Relaxed structures: Pm-3m TbMg(100) on R-3c InF3(10-14)

8 cells of TbMg(100) on 3 of InF3(10-14), with [010] along [20-2-1]; the film is strained by +1.2% and +0.6% in the plane and −1.0% along its normal. The learned potential PET-MAD placed the film on the substrate, for up to three pairs of terminations. DFT then relaxed up to 6 Å on each side of the interface, with the rest of the substrate held and the rest of the film rigid, and the same atoms of each slab alone.

The interface (126 F, 42 In, 32 Mg and 32 Tb atoms), relaxed in r2SCAN+rVV10:
232
Lattice="0 7.6715 0 -15.2481 0 0 0 0 48" pbc="T T F"
F -14.132 3.408 6.927
F -9.049 3.408 6.927
F -3.967 3.408 6.927
F -11.294 7.295 6.965
F -6.212 7.295 6.965
F -1.129 7.295 6.965
In -15.183 2.79 8.432
In -10.1 2.79 8.432
In -5.017 2.79 8.432
In -10.229 6.635 8.443
In -5.146 6.635 8.443
In -0.064 6.635 8.443
F -10.975 4.696 8.537
F -5.893 4.696 8.537
F -0.81 4.696 8.537
F -14.421 0.858 8.561
F -9.338 0.858 8.561
F -4.255 0.858 8.561
F -13.598 5.92 9.349
F -8.516 5.92 9.349
F -3.433 5.92 9.349
F -11.807 2.084 9.35
F -6.725 2.084 9.35
F -1.642 2.084 9.35
F -14.315 3.143 10.287
F -9.233 3.143 10.287
F -4.15 3.143 10.287
F -11.09 6.971 10.302
F -6.007 6.971 10.302
F -0.924 6.971 10.302
F -13.498 0.426 11.278
F -8.415 0.426 11.278
F -3.332 0.426 11.278
In -12.681 2.33 11.255
In -7.598 2.33 11.255
In -2.516 2.33 11.255
F -11.917 4.262 11.272
F -6.835 4.262 11.272
F -1.752 4.262 11.272
In -12.735 6.166 11.257
In -7.652 6.166 11.257
In -2.569 6.166 11.257
F -11.003 1.588 12.199
F -5.92 1.588 12.199
F -0.838 1.588 12.199
F -14.41 5.421 12.199
F -9.328 5.421 12.199
F -4.245 5.421 12.199
F -13.575 2.641 13.113
F -8.492 2.641 13.113
F -3.409 2.641 13.113
F -11.839 6.476 13.113
F -6.756 6.476 13.113
F -1.673 6.476 13.113
In -10.165 1.873 14.081
In -5.083 1.873 14.081
In 0 1.873 14.081
F -10.971 3.791 14.081
F -5.888 3.791 14.081
F -0.805 3.791 14.081
In -10.165 5.709 14.081
In -5.083 5.709 14.081
In 0 5.709 14.081
F -14.443 7.627 14.081
F -9.36 7.627 14.081
F -4.277 7.627 14.081
F -11.839 1.105 15.049
F -6.756 1.105 15.049
F -1.673 1.105 15.049
F -13.575 4.941 15.049
F -8.492 4.941 15.049
F -3.409 4.941 15.049
F -14.38 2.172 15.947
F -9.297 2.172 15.947
F -4.215 2.172 15.947
F -11.033 6.008 15.947
F -5.951 6.008 15.947
F -0.868 6.008 15.947
In -12.707 1.405 16.916
In -7.624 1.405 16.916
In -2.541 1.405 16.916
F -11.901 3.323 16.916
F -6.819 3.323 16.916
F -1.736 3.323 16.916
In -12.707 5.24 16.916
In -7.624 5.24 16.916
In -2.541 5.24 16.916
F -13.512 7.158 16.916
F -8.43 7.158 16.916
F -3.347 7.158 16.916
F -11.033 0.637 17.884
F -5.951 0.637 17.884
F -0.868 0.637 17.884
F -14.38 4.473 17.884
F -9.297 4.473 17.884
F -4.215 4.473 17.884
F -13.575 1.704 18.782
F -8.492 1.704 18.782
F -3.409 1.704 18.782
F -11.839 5.54 18.782
F -6.756 5.54 18.782
F -1.673 5.54 18.782
In -10.165 0.936 19.75
In -5.083 0.936 19.75
In 0 0.936 19.75
F -10.971 2.854 19.75
F -5.888 2.854 19.75
F -0.805 2.854 19.75
In -10.165 4.772 19.75
In -5.083 4.772 19.75
In 0 4.772 19.75
F -14.443 6.69 19.75
F -9.36 6.69 19.75
F -4.277 6.69 19.75
F -11.839 0.169 20.718
F -6.756 0.169 20.718
F -1.673 0.169 20.718
F -13.575 4.004 20.718
F -8.492 4.004 20.718
F -3.409 4.004 20.718
F -9.282 1.231 21.633
F -4.184 1.27 21.625
F -11.034 5.083 21.637
F -0.906 5.095 21.625
F -14.378 1.237 21.66
F -5.967 5.064 21.66
In -2.476 0.49 22.539
In -2.62 4.331 22.545
In -12.746 0.392 22.615
In -7.63 0.372 22.564
In -12.683 4.218 22.556
In -7.596 4.213 22.62
F -6.715 2.317 22.684
F -1.65 2.446 22.659
F -13.611 6.158 22.681
F -3.442 6.28 22.651
F -11.852 2.305 22.839
F -8.473 6.136 22.857
F -14.429 3.674 23.549
F -4.223 3.539 23.593
F -0.876 7.321 23.555
F -5.894 7.499 23.578
F -9.309 3.655 23.665
F -11.054 7.481 23.676
F -8.531 0.907 24.34
F -3.295 0.994 24.379
F -11.818 4.741 24.357
F -1.769 4.763 24.396
F -13.644 0.63 24.596
F -6.759 4.415 24.625
In -14.984 5.835 24.74
In -5.337 2.004 24.761
In -10.343 2.08 24.946
In -9.998 5.915 24.935
In -0.703 2.597 24.968
In -4.343 6.444 25.023
F -0.807 0.188 26.345
F -6.707 6.407 26.319
F -13.421 2.6 26.394
F -4.366 4.106 26.446
F -8.464 3.446 26.757
F -11.962 7.397 26.764
Tb -13.954 0.539 26.887
Tb -6.505 4.312 26.919
F -8.346 0.867 27.137
F -3.254 1.815 27.054
F -1.822 5.627 27.126
F -12.033 4.835 27.241
Tb -6.385 0.277 27.811
Tb -2.664 3.795 27.841
Tb -14.023 4.157 27.777
Tb -2.441 7.654 27.819
Tb -10.184 0.124 27.947
F -5.827 2.418 28.041
Tb -10.195 3.996 27.96
F -14.558 6.305 28.031
Mg -0.492 2.022 29.747
Mg -8.216 5.835 29.844
Mg -4.608 5.867 29.789
Mg -12.157 2.024 29.883
Mg -4.695 2.219 29.917
Mg -0.423 6.07 29.909
Mg -8.274 2.177 30.103
Mg -12.129 6.001 30.101
Tb -2.591 0.219 31.625
Tb -2.53 4.046 31.623
Tb -10.165 0.181 31.788
Tb -6.408 0.169 31.794
Tb -13.988 4.007 31.787
Tb -10.208 4.031 31.802
Tb -13.979 0.235 31.9
Tb -6.404 4.071 31.89
Mg -12.096 2.122 33.632
Mg -8.284 2.122 33.632
Mg -4.472 2.122 33.632
Mg -0.66 2.122 33.632
Mg -12.096 5.958 33.632
Mg -8.284 5.958 33.632
Mg -4.472 5.958 33.632
Mg -0.66 5.958 33.632
Tb -14.002 0.204 35.507
Tb -10.19 0.204 35.507
Tb -6.378 0.204 35.507
Tb -2.566 0.204 35.507
Tb -14.002 4.04 35.507
Tb -10.19 4.04 35.507
Tb -6.378 4.04 35.507
Tb -2.566 4.04 35.507
Mg -12.095 2.122 37.365
Mg -8.283 2.122 37.365
Mg -4.47 2.122 37.365
Mg -0.658 2.122 37.365
Mg -12.095 5.957 37.365
Mg -8.283 5.957 37.365
Mg -4.47 5.957 37.365
Mg -0.658 5.957 37.365
Tb -14.004 0.204 39.261
Tb -10.192 0.204 39.261
Tb -6.38 0.204 39.261
Tb -2.568 0.204 39.261
Tb -14.004 4.039 39.261
Tb -10.192 4.039 39.261
Tb -6.38 4.039 39.261
Tb -2.568 4.039 39.261
Mg -12.096 2.121 41.188
Mg -8.284 2.121 41.188
Mg -4.472 2.121 41.188
Mg -0.66 2.121 41.188
Mg -12.096 5.957 41.188
Mg -8.284 5.957 41.188
Mg -4.472 5.957 41.188
Mg -0.66 5.957 41.188

The strained slab of Pm-3m TbMg(100) alone (32 Mg and 32 Tb atoms), relaxed in r2SCAN+rVV10:
64
Lattice="0 7.6715 0 -15.2481 0 0 0 0 26.88" pbc="T T F"
Tb -13.994 0.133 6.902
Tb -10.182 0.133 6.902
Tb -6.37 0.133 6.902
Tb -2.558 0.133 6.902
Tb -13.994 3.969 6.902
Tb -10.182 3.969 6.902
Tb -6.37 3.969 6.902
Tb -2.558 3.969 6.902
Mg -12.088 2.05 8.688
Mg -8.275 2.05 8.688
Mg -4.463 2.05 8.688
Mg -0.651 2.05 8.688
Mg -12.088 5.886 8.688
Mg -8.275 5.886 8.688
Mg -4.463 5.886 8.688
Mg -0.651 5.886 8.688
Tb -13.993 0.132 10.55
Tb -10.181 0.132 10.55
Tb -6.369 0.132 10.55
Tb -2.557 0.132 10.55
Tb -13.993 3.968 10.55
Tb -10.181 3.968 10.55
Tb -6.369 3.968 10.55
Tb -2.557 3.968 10.55
Mg -12.086 2.05 12.449
Mg -8.274 2.05 12.449
Mg -4.462 2.05 12.449
Mg -0.65 2.05 12.449
Mg -12.086 5.885 12.449
Mg -8.274 5.885 12.449
Mg -4.462 5.885 12.449
Mg -0.65 5.885 12.449
Tb -13.992 0.132 14.325
Tb -10.18 0.132 14.325
Tb -6.368 0.132 14.325
Tb -2.556 0.132 14.325
Tb -13.992 3.967 14.325
Tb -10.18 3.967 14.325
Tb -6.368 3.967 14.325
Tb -2.556 3.967 14.325
Mg -12.085 2.049 16.183
Mg -8.273 2.049 16.183
Mg -4.461 2.049 16.183
Mg -0.649 2.049 16.183
Mg -12.085 5.885 16.183
Mg -8.273 5.885 16.183
Mg -4.461 5.885 16.183
Mg -0.649 5.885 16.183
Tb -13.995 0.131 18.079
Tb -10.183 0.131 18.079
Tb -6.371 0.131 18.079
Tb -2.559 0.131 18.079
Tb -13.995 3.967 18.079
Tb -10.183 3.967 18.079
Tb -6.371 3.967 18.079
Tb -2.559 3.967 18.079
Mg -12.087 2.049 20.006
Mg -8.275 2.049 20.006
Mg -4.463 2.049 20.006
Mg -0.651 2.049 20.006
Mg -12.087 5.884 20.006
Mg -8.275 5.884 20.006
Mg -4.463 5.884 20.006
Mg -0.651 5.884 20.006
